Relaxed surfaces of Ta8AsSb3Hf4 (Cm)

Miller indices refer to the conventional cell with roughly a = 7.1 Å, b = 8.9 Å, c = 10.0 Å, beta = 100.3°. A slab's termination, or an adsorbate's site, needn't be the most stable one. Unless it was free, the lattice is the bulk crystal's, which may come from another functional.

A (001) slab (2 As, 8 Hf, 6 Sb and 16 Ta atoms), relaxed in r2SCAN with the first 16 atoms held:
32
Lattice="5.6989 0 0 -1.2493 5.5602 0 0 0 32.4063" pbc="T T F"
Ta 3.966 1.387 12.23
Ta 0.484 4.173 12.23
Ta 1.118 1.397 12.415
Ta 3.331 4.163 12.425
Sb 2.847 0.002 14.432
Sb -0.622 2.778 14.432
Hf 4.449 5.559 14.953
Hf 2.226 2.781 15.08
Hf 5.073 2.781 17.326
Hf 1.601 5.56 17.326
Sb 0.001 0.001 17.805
As 2.224 2.78 17.878
Ta 3.965 1.387 19.788
Ta 0.484 4.173 19.788
Ta 3.313 4.14 19.95
Ta 1.136 1.42 19.955
Sb 1.113 1.391 7.679
Hf 3.963 1.39 7.736
Hf 0.487 4.171 7.736
As 3.336 4.169 8.124
Ta 5.07 2.784 9.972
Ta 1.605 5.557 9.972
Ta 0.019 0.024 10.114
Ta 2.206 2.757 10.121
Ta 2.849 0 22.055
Ta -0.625 2.78 22.055
Ta 0 0 22.233
Ta 2.225 2.78 22.241
Sb 3.96 1.391 24.37
Sb 0.489 4.169 24.37
Hf 1.11 1.387 24.52
Hf 3.339 4.173 24.521
